Relaxed structures: amorphous Zr30Si25Hf23Y22 oxynitride with 26% N

A learned potential made each cell by melting and quenching, and DFT then relaxed it at 0 K.

A cell of the glass, with its volume free (Hf9N16O46Si9Y8Zr11), relaxed in r2SCAN+rVV10:
99
Lattice="10.9258 0 0 0 10.9258 0 0 0 10.9258" pbc="T T T"
O 3.031 2.413 0.047
O 8.306 2.228 0.056
O 0.616 3.903 0.138
Zr 4.705 6.77 0.153
Si 4.512 1.8 0.395
Zr 10.379 2.388 0.746
N 3.244 8.137 0.844
N 9.159 9.205 0.828
N 0.22 0.175 0.871
Si 7.785 10.232 0.936
O 4.443 4.915 0.985
Si 1.597 8 0.972
O 1.308 6.358 1.101
Y 2.416 4.177 1.507
N 7.28 4.393 1.574
Zr 4.427 9.614 1.562
Y 7.859 7.416 1.842
N 5.274 1.897 1.913
O 9.657 6.05 1.947
O 5.766 6.918 1.889
N 6.564 9.616 1.936
Si 1.49 0.618 1.998
O 1.35 2.26 2.035
O 8.374 0.346 2.14
Zr 7.38 2.287 2.169
N 0.797 8.618 2.371
N 2.897 10.746 2.392
N 9.545 2.866 2.538
Zr 5.645 5.026 2.829
Hf 10.155 9.964 2.854
Zr 0.423 6.632 3.237
Zr 8.805 4.645 3.308
O 1.216 4.735 3.323
O 0.648 0.416 3.438
O 3.925 3.978 3.415
O 4.173 8.797 3.545
O 8.812 8.561 3.561
O 7.403 6.067 3.742
N 6.746 3.212 3.886
Hf 7.193 10.171 3.854
Zr 4.704 2.099 4.04
Hf 2.125 9.381 4.023
Y 0.414 2.604 4.165
O 4.773 6.255 4.397
O 2.017 7.235 4.372
O 8.954 0.151 4.542
Si 5.004 7.831 4.539
O 6.562 8.364 4.574
N 9.958 6.024 4.763
O 0.204 9.411 4.809
N 5.871 0.395 4.863
O 2.619 2.294 4.912
Y 2.8 5.158 5.007
O 9.401 3.543 5.235
Zr 8.338 7.326 5.328
N 2.837 10.662 5.606
Y 7.436 2.338 5.935
O 0.898 4.24 5.935
Si 10.312 4.792 5.919
O 5.126 2.807 6.033
O 4.568 8.354 6.011
Si 2.213 1.228 6.128
Hf 10.058 10.554 6.096
O 0.562 1.19 6.154
Zr 4.627 10.391 6.445
N 9.152 8.77 6.565
O 7.133 6.588 6.857
O 3.384 5.959 6.966
O 8.699 0.909 7.182
O 9.708 5.158 7.346
O 2.808 1.703 7.58
O 5.556 0.751 7.912
Y 5.144 7.383 7.877
Hf 5.083 2.737 8.012
N 7.057 3.457 8.059
O 6.722 9.075 8.167
Hf 7.978 5.37 8.271
O 4.159 9.418 8.251
Si 2.892 5.478 8.424
Hf 8.643 8.771 8.477
O 3.617 4.021 8.665
O 1.36 5.178 8.857
Hf 8.834 1.158 9.152
Y 1.66 2.876 9.168
O 9.048 7.04 9.25
N 9.867 10.269 9.268
O 3.572 6.605 9.364
Hf 5.535 10.207 9.42
O 10.537 2.045 9.479
O 6.296 5.822 9.657
O 8.816 4.646 10.036
O 5.493 2.483 10.162
Y 10.638 5.86 10.382
O 7.387 10.838 10.375
Zr 6.964 3.987 10.566
O 0.631 8.496 10.621
O 5.603 8.558 10.577
Si 10.501 9.801 10.791
O 4.449 0.185 10.916

A cell of the glass, with its volume free (Hf8N16O46Si10Y8Zr11), relaxed in r2SCAN+rVV10:
99
Lattice="10.8752 0 0 0 10.8752 0 0 0 10.8752" pbc="T T T"
O 2.68 3.675 0.093
O 2.196 0.844 0.43
O 5.299 4.398 0.393
Si 8.81 1.977 0.482
Si 8.827 7.485 0.605
N 4.999 1.58 0.74
Hf 0.36 0.202 0.839
N 10.433 2.558 0.768
Zr 6.142 6.171 1.159
Y 0.997 7.615 1.171
O 7.328 8.023 1.486
O 3.944 9.754 1.493
Zr 3.172 2.397 1.561
O 7.894 1.468 1.778
O 9.688 7.803 2.021
Y 6.278 10.378 1.992
O 7.573 4.857 2.068
Y 6.29 2.994 2.248
N 1.224 9.754 2.321
Si 10.774 2.646 2.475
O 1.488 3.029 2.748
Si 2.878 10.002 2.744
O 10.127 4.102 2.927
O 2.042 6.41 2.915
N 10.326 1.083 3.028
O 8.497 10.022 3.042
O 3.173 0.691 3.146
O 4.162 3.322 3.138
O 5.696 6.561 3.157
Si 8.609 4.618 3.315
Zr 7.903 7.876 3.492
O 6.206 1.087 3.619
O 6.126 9.065 3.72
Zr 10.542 9.826 3.727
N 3.235 8.822 3.95
Hf 8.287 1.064 4.001
N 7.883 3.22 3.995
N 8.768 6.005 4.238
Si 2.209 7.472 4.161
Y 2.524 4.495 4.269
O 0.682 7.891 4.522
Zr 4.984 7.79 4.632
Y 4.264 1.583 4.862
O 9.263 8.487 4.878
N 3.029 6.52 5.342
O 0.168 10.597 5.439
O 7.714 10.512 5.518
Zr 10.214 6.68 5.573
O 6.948 7.507 5.733
Hf 7.887 3.426 5.973
N 3.494 3.538 6.072
N 8.833 1.737 6.168
O 0.475 5.057 6.206
O 5.603 5.319 6.158
O 4.882 10.825 6.267
O 2.67 1.047 6.382
N 6.059 2.654 6.424
Si 6.82 6.216 6.734
O 4.404 8.271 6.714
Hf 8.355 9.009 6.693
Zr 6.597 0.633 6.927
Si 4.956 3.92 6.851
O 8.145 5.253 6.905
Si 3.13 7.181 6.91
Hf 10.622 0.854 6.966
O 1.872 8.186 7.192
Zr 3.038 10.082 7.19
N 0.684 2.585 7.447
N 9.676 7.527 7.374
Si 0.547 4.23 7.629
Zr 2.768 2.523 7.798
N 6.81 9.442 7.986
O 9.381 10.319 7.981
O 1.19 10.663 8.075
O 6.62 6.699 8.247
O 3.696 6.531 8.273
N 4.717 3.921 8.547
O 1.907 4.504 8.567
O 10.257 4.614 8.711
Y 0.223 8.84 8.666
O 6.858 1.166 8.921
Y 8.767 6.161 8.937
Zr 5.228 8.241 8.936
O 4.029 1.38 9.049
N 3.652 9.484 9.044
Zr 7.764 10.249 9.6
Hf 5.71 2.594 9.885
Hf 3.687 5.284 9.936
O 8.799 8.544 10.193
Hf 3.973 10.811 10.549
O 7.69 2.921 10.623
Y 0.598 4.54 10.597
O 4.904 6.924 10.574
O 5.978 9.851 10.574
O 9.257 0.511 10.683
O 0.539 9.387 10.714
O 2.056 6.225 10.751
O 10.236 6.56 10.816
O 7.805 6.266 10.87

A cell of the glass, with its volume free (Hf9N16O46Si9Y8Zr11), relaxed in r2SCAN+rVV10:
99
Lattice="10.792 0 0 0 10.792 0 0 0 10.792" pbc="T T T"
N 1.125 2.872 0.076
N 3.546 3.955 0.407
O 5.508 5.977 0.697
N 5.049 1.451 0.769
Hf 2.964 1.698 0.803
O 9.61 4.273 0.844
N 7.48 7.664 0.871
N 0.099 10.649 0.913
O 3.149 7.221 0.96
O 0.292 7.401 0.984
Si 9.565 0.899 1.067
Hf 6.224 10.575 1.302
Si 6.096 2.7 1.388
O 4.919 9.133 1.407
O 8.293 10.686 1.361
Y 9.479 8.773 1.492
O 1.589 5.03 1.606
Si 6.608 6.544 1.8
Hf 3.822 5.265 2.028
O 2.828 10.626 1.986
Hf 0.118 3.388 2.054
O 5.443 3.843 2.349
O 6.868 1.719 2.457
O 1.775 2.11 2.51
Hf 3.341 8.673 2.54
N 9.79 1.687 2.605
O 7.568 5.505 2.573
Zr 1.041 0.241 2.894
Zr 0.725 6.595 2.855
O 5.49 7.038 2.951
O 1.325 8.792 3.163
O 9.642 7.43 3.295
O 6.846 9.889 3.327
O 10.5 4.818 3.488
O 2.754 6.678 3.482
O 3.441 4.273 3.736
Zr 8.145 0.738 3.789
Zr 8.6 5.401 4.245
Zr 6.005 8.387 4.53
N 3.963 9.099 4.535
Y 5.34 3.346 4.584
O 9.474 10.129 4.55
O 7.692 7.301 4.922
O 1.605 10.758 4.865
O 0.699 6.938 4.988
O 6.995 1.664 5.144
Hf 2.668 5.317 5.31
Zr 9.599 8.113 5.27
N 7.336 4.366 5.426
Zr 1.961 8.553 5.395
O 4.123 1.706 5.566
N 9.748 2.308 5.978
O 6.187 9.883 6.017
Zr 4.261 10.614 6.015
O 4.161 4.394 6.225
O 5.518 6.982 6.169
O 9.386 6.241 6.336
Y 0.111 0.319 6.388
N 1.29 4.219 6.363
O 0.232 8.898 6.481
Zr 7.885 2.692 6.649
N 2.799 7.031 6.619
Si 0.091 3.129 6.982
Y 7.326 5.974 7.136
O 2.536 10.078 7.191
Y 3.085 2.747 7.26
Si 4.341 7.217 7.293
O 8.694 8.881 7.402
Y 0.451 5.947 7.611
N 1.006 1.919 7.749
O 4.802 8.706 7.868
O 7.266 1.002 7.951
Zr 6.751 9.679 8.035
O 4.535 0.305 8.131
O 9.987 3.934 8.167
O 7.228 4.003 8.232
Si 9.933 8.973 8.522
O 4.623 6.313 8.628
O 10.432 10.492 8.579
Si 3.149 10.292 8.744
O 4.599 2.816 8.759
O 0.316 7.87 8.784
O 6.895 7.667 8.934
Zr 5.925 1.49 9.448
Hf 0.598 1.24 9.648
N 1.638 5.546 9.616
O 8.577 5.927 9.596
O 2.978 8.871 9.594
Y 5.25 4.582 9.729
N 2.548 0.65 9.84
O 9.083 8.637 9.937
Hf 8.73 3.84 9.977
N 6.26 10.21 10.017
Si 8.022 7.365 10.093
Hf 1.639 7.412 10.324
Y 4.999 8.067 10.26
O 9.378 1.775 10.455
N 6.865 3.168 10.731
Si 1.934 4.368 10.787

A cell of the glass, with its volume free (Hf8N16O44Si9Y8Zr11), relaxed in r2SCAN+rVV10:
96
Lattice="10.8224 0 0 0 10.8224 0 0 0 10.8224" pbc="T T T"
O 6.886 7.205 0.092
N 1.719 8.047 0.123
O 1.32 3.29 0.208
Si 3.366 7.652 0.357
Zr 5.259 2.399 0.608
Hf 8.492 8.437 0.615
O 2.886 10.739 0.795
O 9.269 3.595 0.914
Si 0.666 6.828 0.86
O 9.156 10.423 0.994
Zr 5.578 6.04 1.1
O 6.263 4.125 1.156
Y 0.695 10.064 1.195
O 10.278 7.785 1.379
N 7.144 1.579 1.527
O 4.116 7.782 1.798
O 3.844 2.215 2.002
Zr 2.203 3.428 1.979
O 1.354 5.948 2.004
Hf 7.96 3.458 2.334
O 1.09 1.448 2.427
O 7.886 8.516 2.571
O 8.496 5.309 2.887
O 3.384 4.741 3.004
Y 8.198 10.725 3.025
Y 3.253 0.279 3.129
N 5.871 6.189 3.108
O 1.671 9.672 3.17
O 0.642 3.712 3.266
O 9.309 2.043 3.383
Si 0.111 2.195 3.518
O 4.834 9.701 3.709
Hf 7.688 6.841 3.793
Zr 4.548 7.644 3.815
O 6.505 3.221 4.118
Y 1.225 5.679 4.192
O 3.377 2.213 4.532
Zr 4.497 4.156 4.508
O 9.865 10.162 4.458
O 2.763 7.371 4.789
N 7.164 0.575 5.006
O 10.781 7.189 5.032
O 0.468 1.831 5.062
Y 0.986 9.03 5.122
N 6.251 7.979 5.173
Si 6.742 2.178 5.382
O 2.579 4.496 5.616
O 4.908 5.713 5.644
O 8.153 5.984 5.639
Zr 5.783 9.936 5.59
Y 9.424 0.792 5.887
O 10.788 4.589 5.919
N 3.653 10.78 5.919
Si 3.822 1.611 5.986
N 5.311 2.403 6.303
O 8.059 2.63 6.325
Hf 1.183 3.22 6.534
Zr 6.532 6.497 6.726
Y 9.95 6.27 6.876
Y 3.215 6.661 6.907
O 2.973 2.247 7.273
O 10.462 8.553 7.345
O 0.14 1.311 7.446
N 2.504 8.851 7.442
Si 3.68 10.081 7.53
N 5.375 9.753 7.643
O 6.401 4.566 7.869
N 7.794 7.882 7.875
O 3.589 4.848 8.085
O 5.104 7.04 8.096
O 9.044 10.52 8.079
Zr 7.921 3.289 8.232
Zr 4.787 3.306 8.252
O 1.428 6.541 8.315
Si 9.094 8.852 8.265
N 1.041 3.508 8.589
O 9.183 4.74 8.634
Si 10.219 0.745 8.813
N 3.379 0.21 8.932
Hf 1.129 8.512 8.853
Hf 6.101 8.474 9.033
Zr 2.044 1.764 9.364
N 9.192 1.949 9.479
O 6.492 2.377 9.461
Zr 2.349 4.956 9.637
N 0.604 0.037 9.748
O 9.776 8.432 9.706
N 3.727 3.01 10.042
Hf 10.31 3.868 10.123
O 7.39 9.664 10.153
O 4.261 8.829 10.298
Si 3.959 10.488 10.422
O 0.31 5.726 10.513
Hf 7.702 0.802 10.607
O 5.358 0.388 10.818
N 3.773 6.063 10.758

A cell of the glass, with its volume free (Hf9N16O46Si9Y8Zr11), relaxed in r2SCAN+rVV10:
99
Lattice="10.9311 0 0 0 10.9311 0 0 0 10.9311" pbc="T T T"
Zr 3.646 6.164 0.031
O 1.148 2.949 0.1
Si 8.001 1.883 0.168
O 9.919 5.541 0.503
Si 6.849 5.654 0.521
O 0.911 0.407 0.749
Hf 4.386 9.35 0.715
N 1.859 5.496 0.857
N 4.462 0.712 1.086
N 5.271 5.294 1.115
Si 9.342 4.153 1.185
Si 1.503 9.844 1.169
O 7.341 7.038 1.253
Zr 9.426 7.552 1.354
O 7.736 4.544 1.474
O 3.741 7.482 1.604
O 7.633 2.054 1.772
N 0.313 8.828 1.844
Hf 1.56 3.772 1.969
Y 5.715 3.332 2.302
O 3.493 3.268 2.395
O 2.65 10.031 2.42
N 10.301 3.566 2.463
O 9.556 0.341 2.663
O 5.573 8.801 2.727
Y 1.772 7.193 2.811
O 8.369 8.827 2.817
O 6.874 10.923 2.817
Zr 3.509 1.011 2.864
Si 8.096 0.985 2.901
Zr 5.309 6.651 2.863
O 10.238 6.811 3.034
O 1.599 1.895 3.083
Si 6.946 9.413 3.381
O 1.535 5.02 3.627
Hf 10.694 1.709 3.762
Hf 10.311 9.324 3.767
O 5.027 1.838 3.979
N 5.545 4.779 3.97
O 3.713 6.911 4.111
O 8.347 1.818 4.273
Y 10.352 5.095 4.295
Y 3.382 4.441 4.627
O 1.088 8.421 4.568
O 6.385 7.179 4.712
N 0.193 0.031 4.782
O 3.668 10.733 4.939
O 6.683 9.672 4.988
O 9.241 8.621 5.284
O 8.448 4.621 5.429
Y 4.645 8.589 5.385
O 10.607 2.905 5.474
Hf 1.824 10.059 5.497
Zr 6.573 5.411 5.601
Hf 4.722 1.513 6.008
Hf 8.495 2.586 6.163
N 3.235 2.789 6.247
O 10.858 6.053 6.234
O 2.741 5.554 6.405
O 6.476 2.633 6.518
Zr 7.82 8.714 6.576
O 2.729 8.54 6.728
O 1.649 0.191 7.201
O 9.524 1.246 7.205
Zr 0.605 1.943 7.248
N 7.611 6.712 7.188
Zr 1.537 6.832 7.341
O 5.317 5.257 7.358
Zr 9.295 5.611 7.473
N 5.608 8.655 7.489
N 4.721 0.473 7.863
O 8.634 3.756 7.874
Hf 3.102 4.113 7.869
O 7.374 10.465 7.933
O 9.369 8.719 8.02
N 1.161 3.592 8.309
Si 5.795 10.162 8.274
Hf 5.921 6.835 8.525
O 0.906 8.617 8.58
Y 6.528 3.679 8.673
Y 2.746 9.874 8.673
N 10.646 6.355 8.859
Y 9.318 10.761 8.954
N 2.55 5.883 9.077
Si 10.408 8.01 9.077
O 0.124 1.158 9.251
O 4.386 3.28 9.26
O 2.615 1.082 9.742
N 6.961 5.571 9.784
O 5.387 10.182 9.934
Zr 0.844 4.955 9.976
Zr 4.618 1.334 10.051
O 4.868 7.655 10.138
Si 1.182 1.425 10.443
O 6.596 2.266 10.353
O 9.791 8.505 10.477
O 8.434 0.416 10.753
O 9.139 3.039 10.883
N 2.564 9.338 10.853

A cell of the glass, with its volume free (Hf8N17O48Si10Y9Zr12), relaxed in r2SCAN+rVV10:
104
Lattice="11.0356 0 0 0 11.0356 0 0 0 11.0356" pbc="T T T"
O 1.096 7.279 0.297
Si 10.912 6.191 0.449
Zr 4.471 3.452 0.73
O 0.01 1.756 0.817
N 4.739 5.599 0.781
O 8.414 9.225 0.823
O 8.867 3.876 1.029
N 9.521 6.928 1.024
Zr 1.805 0.645 1.286
N 0.77 9.847 1.443
O 0.522 5.1 1.467
Hf 7.402 2.251 1.724
Y 6.41 9.471 1.7
Hf 7.945 5.563 1.759
N 3.648 10.348 1.899
N 6.215 0.631 1.953
Zr 10.007 8.655 2.038
Hf 2.466 8.775 2.016
N 3.737 1.918 2.05
O 6.468 4.039 2.169
O 2.769 4.172 2.385
Si 4.863 6.12 2.436
O 3.396 6.928 2.417
Y 10.606 3.293 2.46
Si 4.624 0.553 2.59
N 6.413 6.838 2.625
O 9.102 1.739 2.896
O 1.314 1.956 2.965
Si 2.738 2.717 3.159
Zr 1.722 5.761 3.197
O 0.635 7.535 3.187
O 9.022 5.107 3.416
N 8.697 8.576 3.679
O 4.723 5.214 3.798
O 5.76 9.183 3.799
O 7.048 2.479 3.941
O 2.646 8.996 4.014
O 4.513 0.49 4.245
O 0.575 4.453 4.264
Si 8.501 1.945 4.437
Hf 6.889 7.624 4.451
Zr 6.301 4.256 4.598
O 3.095 2.813 4.725
O 8.307 0.502 5.083
O 2.275 6.189 5.1
Hf 9.328 9.915 5.061
Zr 1.226 8.109 5.241
Hf 4.259 9.55 5.178
Zr 9.725 5.084 5.305
N 9.339 3.036 5.389
N 0.273 10.03 5.42
N 7.497 5.768 5.664
O 5.488 3.224 6.006
N 5.37 7.83 6.016
Zr 2.319 4.205 6.061
O 2.756 0.073 6.249
O 10.827 6.817 6.169
Zr 4.451 1.421 6.277
O 2.742 8.526 6.483
O 5.392 10.621 6.501
Si 1.175 10.918 6.59
O 8.624 9.229 6.716
O 0.561 1.368 6.968
O 3.818 5.171 7.004
Hf 10.085 2.65 7.343
N 0.747 4.165 7.335
Zr 3.888 7.134 7.35
O 3.113 2.657 7.355
Si 7.721 5.658 7.408
Y 6.54 9.072 7.499
N 9.286 4.933 7.574
O 8.817 1.025 7.918
Hf 0.085 5.963 8.039
O 0.751 10.085 7.975
O 5.406 1.623 8.169
O 7.589 7.11 8.216
O 6.902 4.528 8.279
Zr 9.581 10.262 8.322
Y 4.877 3.765 8.386
O 1.949 6.748 8.557
O 4.599 8.713 8.623
Y 1.743 2.361 9.082
O 4.79 6.126 9.297
O 10.14 8.29 9.326
O 7.777 9.754 9.262
N 10.405 2.651 9.428
Y 6.657 0.833 9.691
Y 8.576 4.096 9.86
O 10.583 5.526 10.027
Y 1.1 9.366 10.052
O 10.332 10.942 10.102
N 3.214 3.717 10.211
Zr 8.387 7.872 10.231
Si 4.62 9.022 10.202
O 2.031 0.506 10.344
Y 2.774 5.977 10.469
Si 10.062 1.458 10.58
Si 5.757 6.303 10.627
O 5.3 10.412 10.566
N 7.397 5.971 10.746
O 6.142 2.81 10.787
O 3.203 8.527 10.84
O 5.796 7.992 10.873
O 8.448 1.535 10.978
